Relaxed structures: P63/mmc Hf(0001) on P21/m Pt6Si5(001)

8 cells of Hf(0001) on 3 of Pt6Si5(001), with [11-20] along [100]; the film is strained by −3.0% and −4.3% in the plane and +1.4% along its normal. The learned potential PET-MAD placed the film on the substrate, for up to three pairs of terminations. DFT then relaxed up to 6 Å on each side of the interface, with the rest of the substrate held and the rest of the film rigid, and the same atoms of each slab alone.

The interface (Hf40Pt36Si30), relaxed in r2SCAN+rVV10:
106
Lattice="0 6.1741 0 -10.5543 0 0 0 0 40.32" pbc="T T F"
Pt -7.912 4.612 7.151
Pt -4.394 4.612 7.151
Pt -0.876 4.612 7.151
Si -7.911 0.788 7.273
Si -4.393 0.788 7.273
Si -0.875 0.788 7.273
Pt -9.671 2.346 7.316
Pt -6.153 2.346 7.316
Pt -2.635 2.346 7.316
Si -9.672 4.36 8.689
Si -6.154 4.36 8.689
Si -2.636 4.36 8.689
Si -9.675 1.571 9.524
Si -6.157 1.571 9.524
Si -2.639 1.571 9.524
Pt -7.918 5.979 9.614
Pt -4.4 5.979 9.614
Pt -0.882 5.979 9.614
Pt -9.675 4.264 11.123
Pt -6.157 4.264 11.123
Pt -2.639 4.264 11.123
Pt -7.917 1.985 11.197
Pt -4.399 1.985 11.197
Pt -0.881 1.985 11.197
Si -7.916 5.726 12.045
Si -4.398 5.726 12.045
Si -0.879 5.726 12.045
Si -9.675 2.625 12.903
Si -6.157 2.625 12.903
Si -2.639 2.625 12.903
Pt -7.916 1.218 13.917
Pt -4.398 1.218 13.917
Pt -0.879 1.218 13.917
Pt -9.675 4.956 13.868
Pt -6.157 4.956 13.868
Pt -2.639 4.956 13.868
Si -7.916 3.55 14.882
Si -4.398 3.55 14.882
Si -0.879 3.55 14.882
Si -9.675 0.448 15.74
Si -6.157 0.448 15.74
Si -2.639 0.448 15.74
Pt -7.914 1.885 16.616
Pt -4.415 1.927 16.648
Pt -0.864 1.929 16.65
Pt -2.641 4.228 16.56
Pt -9.616 4.252 16.599
Pt -6.214 4.26 16.601
Pt -2.635 0.252 18.173
Si -4.414 4.394 18.194
Si -0.863 4.363 18.193
Pt -9.709 0.243 18.257
Pt -6.125 0.252 18.267
Si -7.915 4.653 18.313
Si -7.921 1.959 18.952
Si -4.392 1.768 19.102
Si -0.879 1.75 19.114
Si -2.634 5.217 20.21
Pt -4.314 3.675 20.544
Pt -0.972 3.656 20.557
Pt -7.929 3.858 20.591
Si -9.766 5.342 20.55
Si -6.084 5.356 20.567
Pt -2.654 1.276 20.805
Pt -9.474 1.52 20.764
Pt -6.325 1.572 20.754
Hf -7.929 5.664 22.834
Hf -5.218 0.871 23.026
Hf -0.113 0.923 23.036
Hf -5.385 3.959 23.025
Hf -2.643 5.494 22.974
Hf -7.962 2.431 23.052
Hf -2.658 2.532 23.115
Hf -10.508 3.986 23.055
Hf -7.057 0.9 25.49
Hf -1.825 0.881 25.531
Hf -7.114 4.048 25.478
Hf -4.411 5.511 25.521
Hf -9.674 5.556 25.511
Hf -9.738 2.438 25.57
Hf -4.481 2.452 25.56
Hf -1.77 4.033 25.553
Hf -5.314 0.915 28.156
Hf -0.037 0.915 28.156
Hf -7.953 2.459 28.156
Hf -2.676 2.459 28.156
Hf -5.314 4.002 28.156
Hf -0.037 4.002 28.156
Hf -7.953 5.546 28.156
Hf -2.676 5.546 28.156
Hf -7.102 0.909 30.744
Hf -1.825 0.909 30.744
Hf -9.741 2.452 30.744
Hf -4.464 2.452 30.744
Hf -7.102 3.996 30.744
Hf -1.825 3.996 30.744
Hf -9.741 5.539 30.744
Hf -4.464 5.539 30.744
Hf -5.316 0.91 33.217
Hf -0.038 0.91 33.217
Hf -7.954 2.453 33.217
Hf -2.677 2.453 33.217
Hf -5.316 3.997 33.217
Hf -0.038 3.997 33.217
Hf -7.954 5.54 33.217
Hf -2.677 5.54 33.217

The strained slab of P63/mmc Hf(0001) alone (Hf40), relaxed in r2SCAN+rVV10:
40
Lattice="0 6.1741 0 -10.5543 0 0 0 0 24" pbc="T T F"
Hf -5.301 0.924 6.947
Hf -0.024 0.924 6.947
Hf -7.94 2.468 6.947
Hf -2.663 2.468 6.947
Hf -5.301 4.012 6.946
Hf -0.024 4.012 6.947
Hf -7.941 5.555 6.946
Hf -2.663 5.555 6.945
Hf -7.074 0.924 9.361
Hf -1.797 0.924 9.36
Hf -9.713 2.468 9.361
Hf -4.436 2.468 9.361
Hf -7.074 4.012 9.36
Hf -1.797 4.012 9.36
Hf -9.712 5.555 9.361
Hf -4.435 5.555 9.361
Hf -5.29 0.927 12.001
Hf -0.013 0.927 12.001
Hf -7.929 2.47 12.001
Hf -2.652 2.47 12.001
Hf -5.29 4.014 12.001
Hf -0.013 4.014 12.001
Hf -7.929 5.557 12.001
Hf -2.652 5.557 12.001
Hf -7.078 0.92 14.589
Hf -1.801 0.92 14.589
Hf -9.717 2.463 14.589
Hf -4.44 2.463 14.589
Hf -7.078 4.007 14.589
Hf -1.801 4.007 14.589
Hf -9.717 5.55 14.589
Hf -4.44 5.55 14.589
Hf -5.292 0.921 17.062
Hf -0.014 0.921 17.062
Hf -7.93 2.465 17.062
Hf -2.653 2.465 17.062
Hf -5.292 4.008 17.062
Hf -0.014 4.008 17.062
Hf -7.93 5.552 17.062
Hf -2.653 5.552 17.062

The interface (Hf40Pt36Si30), relaxed in r2SCAN+rVV10:
106
Lattice="0 6.1741 0 -10.5543 0 0 0 0 40.32" pbc="T T F"
Si -9.671 3.258 7.026
Si -6.152 3.258 7.026
Si -2.634 3.258 7.026
Si -9.671 0.713 7.595
Si -6.153 0.713 7.595
Si -2.635 0.713 7.595
Pt -7.911 4.916 7.61
Pt -4.393 4.916 7.61
Pt -0.875 4.916 7.61
Pt -7.918 0.927 9.319
Pt -4.4 0.927 9.319
Pt -0.882 0.927 9.319
Pt -9.673 3.326 9.396
Pt -6.155 3.326 9.396
Pt -2.637 3.326 9.396
Si -7.913 4.798 10.159
Si -4.395 4.798 10.159
Si -0.877 4.798 10.159
Si -9.673 1.645 11.057
Si -6.155 1.645 11.057
Si -2.637 1.645 11.057
Pt -9.675 4.007 12.046
Pt -6.157 4.007 12.046
Pt -2.639 4.007 12.046
Pt -7.916 0.27 12.095
Pt -4.398 0.27 12.095
Pt -0.879 0.27 12.095
Si -7.916 2.601 13.06
Si -4.398 2.601 13.06
Si -0.879 2.601 13.06
Si -9.675 5.674 13.918
Si -6.157 5.674 13.918
Si -2.639 5.674 13.918
Pt -9.675 3.282 14.747
Pt -6.157 3.282 14.747
Pt -2.639 3.282 14.747
Pt -7.916 0.954 14.822
Pt -4.398 0.954 14.822
Pt -0.879 0.954 14.822
Si -7.914 3.513 16.379
Si -0.889 3.51 16.384
Si -4.394 3.606 16.391
Pt -6.178 5.426 16.382
Pt -2.62 5.429 16.392
Pt -9.678 5.485 16.419
Si -4.39 0.851 17.165
Si -7.894 0.796 17.257
Si -0.92 0.786 17.261
Si -9.686 4.258 18.493
Pt -7.927 2.714 18.649
Pt -0.876 2.702 18.644
Pt -4.387 2.767 18.579
Si -6.174 4.289 18.703
Pt -6.054 0.463 18.847
Si -2.609 4.301 18.828
Pt -2.764 0.467 18.893
Pt -9.677 0.374 19.058
Pt -4.443 4.832 20.541
Pt -7.477 5.165 20.803
Si -4.375 1.003 20.857
Si -8.232 1.321 20.872
Si -0.472 1.397 20.91
Pt -6.179 2.558 20.899
Pt -9.674 3.434 20.852
Pt -1.275 5.268 20.866
Pt -2.569 2.628 20.968
Hf -9.516 5.51 22.654
Hf -6.738 0.709 23.093
Hf -6.835 3.872 23.137
Hf -4.128 5.379 23.138
Hf -1.607 0.748 23.226
Hf -4.218 2.351 23.233
Hf -1.475 3.785 23.171
Hf -9.469 2.253 23.282
Hf -8.578 0.693 25.611
Hf -6.021 2.29 25.646
Hf -8.617 3.911 25.59
Hf -0.622 5.392 25.581
Hf -3.338 0.761 25.714
Hf -3.287 3.88 25.681
Hf -5.913 5.378 25.67
Hf -0.708 2.29 25.766
Hf -6.835 0.76 28.3
Hf -1.558 0.76 28.3
Hf -9.474 2.304 28.3
Hf -4.197 2.304 28.3
Hf -6.835 3.848 28.3
Hf -1.558 3.848 28.3
Hf -9.474 5.391 28.3
Hf -4.197 5.391 28.3
Hf -8.623 0.754 30.888
Hf -3.346 0.754 30.888
Hf -5.985 2.297 30.888
Hf -0.707 2.297 30.888
Hf -8.623 3.841 30.888
Hf -3.346 3.841 30.888
Hf -5.985 5.384 30.888
Hf -0.707 5.384 30.888
Hf -6.836 0.755 33.361
Hf -1.559 0.755 33.361
Hf -9.475 2.298 33.361
Hf -4.198 2.298 33.361
Hf -6.836 3.842 33.361
Hf -1.559 3.842 33.361
Hf -9.475 5.385 33.361
Hf -4.198 5.385 33.361

The interface (Hf40Pt36Si30), relaxed in r2SCAN+rVV10:
106
Lattice="0 6.1741 0 -10.5543 0 0 0 0 40.32" pbc="T T F"
Pt -7.907 2.641 7.196
Pt -4.389 2.641 7.196
Pt -0.871 2.641 7.196
Si -9.665 4.181 7.186
Si -6.147 4.181 7.186
Si -2.629 4.181 7.186
Pt -9.669 0.325 7.623
Pt -6.151 0.325 7.623
Pt -2.633 0.325 7.623
Pt -7.915 4.784 9.146
Pt -4.397 4.784 9.146
Pt -0.879 4.784 9.146
Si -7.91 0.949 9.194
Si -4.391 0.949 9.194
Si -0.873 0.949 9.194
Pt -9.671 2.506 9.493
Pt -6.152 2.506 9.493
Pt -2.634 2.506 9.493
Si -9.674 4.447 10.849
Si -6.156 4.447 10.849
Si -2.638 4.447 10.849
Si -9.675 1.69 11.691
Si -6.157 1.69 11.691
Si -2.639 1.69 11.691
Pt -7.917 5.998 11.654
Pt -4.399 5.998 11.654
Pt -0.881 5.998 11.654
Pt -9.675 4.272 13.248
Pt -6.157 4.272 13.248
Pt -2.639 4.272 13.248
Pt -7.916 1.943 13.322
Pt -4.398 1.943 13.322
Pt -0.879 1.943 13.322
Si -7.916 5.726 14.152
Si -4.398 5.726 14.152
Si -0.879 5.726 14.152
Si -9.675 2.625 15.01
Si -6.157 2.625 15.01
Si -2.639 2.625 15.01
Pt -2.645 4.963 15.912
Pt -7.916 1.202 15.972
Pt -4.408 1.229 16.008
Pt -0.872 1.228 16.001
Pt -9.675 4.948 16.011
Pt -6.16 4.949 15.997
Si -7.917 3.568 17.007
Si -4.44 3.561 17.017
Si -0.846 3.563 17.016
Si -9.637 0.362 17.906
Si -6.168 0.36 17.905
Si -2.636 0.337 17.978
Pt -2.645 4.17 18.483
Pt -7.895 1.863 18.63
Pt -4.419 1.806 18.704
Pt -0.846 1.801 18.687
Pt -9.596 4.251 18.811
Pt -6.234 4.259 18.779
Si -4.515 3.604 20.404
Si -0.803 3.58 20.392
Pt -9.512 0.394 20.467
Pt -6.284 0.353 20.491
Si -7.919 4.672 20.715
Si -3.972 0.943 20.915
Si -1.277 0.927 20.89
Si -7.88 2.192 20.983
Pt -2.642 5.086 20.964
Hf -5.224 5.049 22.727
Hf -10.546 5.053 22.679
Hf -10.45 1.984 22.933
Hf -5.387 2.01 22.916
Hf -2.595 3.324 22.898
Hf -7.901 0.336 22.962
Hf -2.59 0.442 23.2
Hf -7.898 3.542 23.207
Hf -9.708 0.375 25.391
Hf -4.413 3.53 25.372
Hf -4.466 0.431 25.495
Hf -9.726 3.532 25.507
Hf -1.748 4.986 25.471
Hf -6.993 5.071 25.548
Hf -7.08 1.937 25.579
Hf -1.763 1.977 25.575
Hf -7.921 0.415 28.118
Hf -2.644 0.415 28.118
Hf -5.283 1.958 28.118
Hf -0.006 1.958 28.118
Hf -7.921 3.502 28.118
Hf -2.644 3.502 28.118
Hf -5.283 5.045 28.118
Hf -0.006 5.045 28.118
Hf -9.709 0.408 30.706
Hf -4.432 0.408 30.706
Hf -7.071 1.952 30.706
Hf -1.794 1.952 30.706
Hf -9.709 3.495 30.706
Hf -4.432 3.495 30.706
Hf -7.071 5.039 30.706
Hf -1.794 5.039 30.706
Hf -7.923 0.409 33.179
Hf -2.646 0.409 33.179
Hf -5.284 1.953 33.179
Hf -0.007 1.953 33.179
Hf -7.923 3.496 33.179
Hf -2.646 3.496 33.179
Hf -5.284 5.04 33.179
Hf -0.007 5.04 33.179
